Relaxed structures from a DFT study of CHC adsorbed on N/Ti-terminated TiN(100)

They can include metastable forms and reference structures, such as a clean host or a free molecule. Learned potentials proposed many of the starting structures, and made any amorphous part.

A slab (C2HN48Ti48), relaxed in rev-vdW-DF2 with the first 48 atoms held:
99
Lattice="10.7848 0 0 -4.148 9.9552 0 0 0 25" pbc="T T F"
N 0.01 0 6
Ti 2.084 0.415 6
N 4.158 0.83 6
Ti 6.232 1.244 6
N 8.306 1.659 6
Ti -0.405 2.074 6
N 1.669 2.489 6
Ti 3.743 2.904 6
N 5.817 3.318 6
Ti 7.891 3.733 6
N -0.82 4.148 6
Ti 1.254 4.563 6
N 3.328 4.978 6
Ti 5.402 5.392 6
N 7.476 5.807 6
Ti -1.234 6.222 6
N 0.84 6.637 6
Ti 2.914 7.052 6
N 4.988 7.466 6
Ti 7.062 7.881 6
N -1.649 8.296 6
Ti 0.425 8.711 6
N 2.499 9.126 6
Ti 4.573 9.54 6
Ti 0.01 0 8.115
N 2.084 0.415 8.115
Ti 4.158 0.83 8.115
N 6.232 1.244 8.115
Ti 8.306 1.659 8.115
N -0.405 2.074 8.115
Ti 1.669 2.489 8.115
N 3.743 2.904 8.115
Ti 5.817 3.318 8.115
N 7.891 3.733 8.115
Ti -0.82 4.148 8.115
N 1.254 4.563 8.115
Ti 3.328 4.978 8.115
N 5.402 5.392 8.115
Ti 7.476 5.807 8.115
N -1.234 6.222 8.115
Ti 0.84 6.637 8.115
N 2.914 7.052 8.115
Ti 4.988 7.466 8.115
N 7.062 7.881 8.115
Ti -1.649 8.296 8.115
N 0.425 8.711 8.115
Ti 2.499 9.126 8.115
N 4.573 9.54 8.115
N 0.015 0.002 10.243
Ti 2.116 0.424 10.226
N 4.159 0.83 10.246
Ti 6.201 1.236 10.226
N 8.301 1.658 10.243
Ti -0.396 2.078 10.222
N 1.673 2.487 10.248
Ti 3.748 2.871 10.226
N 5.817 3.318 10.248
Ti 7.895 3.735 10.225
N -0.818 4.147 10.243
Ti 1.255 4.554 10.222
N 3.329 4.973 10.243
Ti 5.403 5.396 10.225
N 7.477 5.807 10.246
Ti -1.234 6.218 10.225
N 0.839 6.642 10.243
Ti 2.914 7.061 10.222
N 4.987 7.468 10.243
Ti 7.059 7.88 10.225
N -1.648 8.297 10.248
Ti 0.422 8.744 10.226
N 2.496 9.128 10.248
Ti 4.565 9.537 10.222
Ti 0.008 0 12.233
Ti 8.31 1.66 12.233
Ti 1.678 2.485 12.247
Ti 5.814 3.312 12.245
Ti -0.814 4.145 12.238
Ti 3.329 4.981 12.233
Ti 7.477 5.807 12.24
Ti 0.841 6.635 12.233
Ti 4.984 7.47 12.238
Ti -1.644 8.302 12.245
Ti 2.493 9.131 12.247
N 2.07 0.41 12.354
N 6.248 1.249 12.354
N -0.402 2.072 12.383
N 3.743 2.92 12.354
N 7.893 3.732 12.386
N 1.258 4.563 12.383
N 5.402 5.393 12.386
N -1.232 6.222 12.386
N 2.912 7.052 12.383
N 7.062 7.883 12.386
N 0.428 8.695 12.354
N 4.572 9.543 12.383
Ti 4.16 0.828 12.458
C 4.161 0.829 14.573
C 4.163 0.828 15.802
H 4.162 0.828 16.875

A slab (C2HN48Ti48), relaxed in rev-vdW-DF2 with the first 48 atoms held:
99
Lattice="10.7848 0 0 -4.148 9.9552 0 0 0 25" pbc="T T F"
N 0.01 0 6
Ti 2.084 0.415 6
N 4.158 0.83 6
Ti 6.232 1.244 6
N 8.306 1.659 6
Ti -0.405 2.074 6
N 1.669 2.489 6
Ti 3.743 2.904 6
N 5.817 3.318 6
Ti 7.891 3.733 6
N -0.82 4.148 6
Ti 1.254 4.563 6
N 3.328 4.978 6
Ti 5.402 5.392 6
N 7.476 5.807 6
Ti -1.234 6.222 6
N 0.84 6.637 6
Ti 2.914 7.052 6
N 4.988 7.466 6
Ti 7.062 7.881 6
N -1.649 8.296 6
Ti 0.425 8.711 6
N 2.499 9.126 6
Ti 4.573 9.54 6
Ti 0.01 0 8.115
N 2.084 0.415 8.115
Ti 4.158 0.83 8.115
N 6.232 1.244 8.115
Ti 8.306 1.659 8.115
N -0.405 2.074 8.115
Ti 1.669 2.489 8.115
N 3.743 2.904 8.115
Ti 5.817 3.318 8.115
N 7.891 3.733 8.115
Ti -0.82 4.148 8.115
N 1.254 4.563 8.115
Ti 3.328 4.978 8.115
N 5.402 5.392 8.115
Ti 7.476 5.807 8.115
N -1.234 6.222 8.115
Ti 0.84 6.637 8.115
N 2.914 7.052 8.115
Ti 4.988 7.466 8.115
N 7.062 7.881 8.115
Ti -1.649 8.296 8.115
N 0.425 8.711 8.115
Ti 2.499 9.126 8.115
N 4.573 9.54 8.115
N 0.008 0.007 10.242
Ti 2.084 0.413 10.213
N 4.16 0.822 10.242
Ti 6.234 1.245 10.226
Ti -0.407 2.097 10.237
N 1.67 2.491 10.241
Ti 3.745 2.902 10.222
N 5.824 3.32 10.242
Ti 7.913 3.74 10.237
Ti 1.237 4.58 10.219
N 3.327 4.976 10.242
Ti 5.401 5.391 10.213
N 7.478 5.809 10.241
Ti -1.212 6.213 10.219
Ti 2.89 7.045 10.233
N 4.98 7.465 10.242
Ti 7.059 7.882 10.221
N -1.65 8.294 10.242
Ti 0.428 8.686 10.233
Ti 4.572 9.542 10.226
N 8.309 1.663 10.253
N -0.819 4.149 10.266
N 0.839 6.636 10.265
N 2.497 9.123 10.253
Ti 0.011 0.002 12.235
Ti 4.158 0.829 12.234
Ti 8.314 1.671 12.249
Ti 1.671 2.483 12.231
Ti 5.818 3.319 12.235
Ti 3.333 4.975 12.233
Ti 7.47 5.807 12.231
Ti 4.987 7.466 12.234
Ti -1.653 8.299 12.233
N 1.306 4.523 12.266
N -1.29 6.255 12.266
Ti 2.492 9.115 12.25
N 2.085 0.414 12.378
N 6.234 1.244 12.388
N -0.395 2.075 12.397
N 3.752 2.897 12.383
N 7.888 3.743 12.397
Ti -0.79 4.192 12.38
N 5.401 5.393 12.378
Ti 0.817 6.602 12.418
N 2.914 7.045 12.396
N 7.052 7.887 12.383
N 0.418 8.709 12.396
N 4.571 9.542 12.388
C 0.165 5.624 14.291
C -0.451 4.699 14.858
H -0.887 4.045 15.592

A slab (C2HN48Ti48), relaxed in rev-vdW-DF2 with the first 48 atoms held:
99
Lattice="10.7848 0 0 -4.148 9.9552 0 0 0 25" pbc="T T F"
N 0.01 0 6
Ti 2.084 0.415 6
N 4.158 0.83 6
Ti 6.232 1.244 6
N 8.306 1.659 6
Ti -0.405 2.074 6
N 1.669 2.489 6
Ti 3.743 2.904 6
N 5.817 3.318 6
Ti 7.891 3.733 6
N -0.82 4.148 6
Ti 1.254 4.563 6
N 3.328 4.978 6
Ti 5.402 5.392 6
N 7.476 5.807 6
Ti -1.234 6.222 6
N 0.84 6.637 6
Ti 2.914 7.052 6
N 4.988 7.466 6
Ti 7.062 7.881 6
N -1.649 8.296 6
Ti 0.425 8.711 6
N 2.499 9.126 6
Ti 4.573 9.54 6
Ti 0.01 0 8.115
N 2.084 0.415 8.115
Ti 4.158 0.83 8.115
N 6.232 1.244 8.115
Ti 8.306 1.659 8.115
N -0.405 2.074 8.115
Ti 1.669 2.489 8.115
N 3.743 2.904 8.115
Ti 5.817 3.318 8.115
N 7.891 3.733 8.115
Ti -0.82 4.148 8.115
N 1.254 4.563 8.115
Ti 3.328 4.978 8.115
N 5.402 5.392 8.115
Ti 7.476 5.807 8.115
N -1.234 6.222 8.115
Ti 0.84 6.637 8.115
N 2.914 7.052 8.115
Ti 4.988 7.466 8.115
N 7.062 7.881 8.115
Ti -1.649 8.296 8.115
N 0.425 8.711 8.115
Ti 2.499 9.126 8.115
N 4.573 9.54 8.115
Ti 2.084 0.404 10.216
N 4.158 0.829 10.244
Ti 6.233 1.245 10.213
N 8.307 1.659 10.244
Ti -0.404 2.073 10.212
N 1.669 2.487 10.245
Ti 3.741 2.901 10.217
N 5.819 3.317 10.241
Ti 7.909 3.74 10.238
Ti 1.234 4.563 10.238
N 3.325 4.975 10.238
Ti 5.404 5.39 10.215
Ti -1.232 6.216 10.178
Ti 2.912 7.048 10.216
N 4.994 7.468 10.239
Ti 7.092 7.885 10.236
Ti 0.398 8.702 10.236
N 2.496 9.125 10.242
Ti 4.575 9.543 10.214
N -4.137 9.954 10.244
N -0.817 4.14 10.272
N 7.473 5.808 10.255
N 0.844 6.636 10.253
N -1.65 8.3 10.278
Ti 4.169 0.833 12.238
Ti 8.303 1.655 12.238
Ti 1.674 2.488 12.237
Ti 5.816 3.308 12.232
Ti 3.342 4.968 12.229
N -1.227 6.206 12.155
Ti 4.973 7.473 12.228
Ti 2.502 9.136 12.23
Ti 6.634 9.949 12.237
Ti 7.41 5.796 12.274
Ti 0.911 6.649 12.268
N 2.084 0.408 12.413
N 6.232 1.244 12.382
N -0.407 2.08 12.397
N 3.745 2.901 12.383
N 7.876 3.719 12.372
Ti -0.818 4.117 12.368
N 1.275 4.554 12.37
N 5.404 5.394 12.396
N 2.914 7.054 12.395
N 7.041 7.89 12.358
Ti -1.661 8.37 12.442
N 0.438 8.722 12.369
N 4.571 9.543 12.385
C -1.196 5.942 13.57
C -1.45 7.106 14.265
H -1.472 7.092 15.361
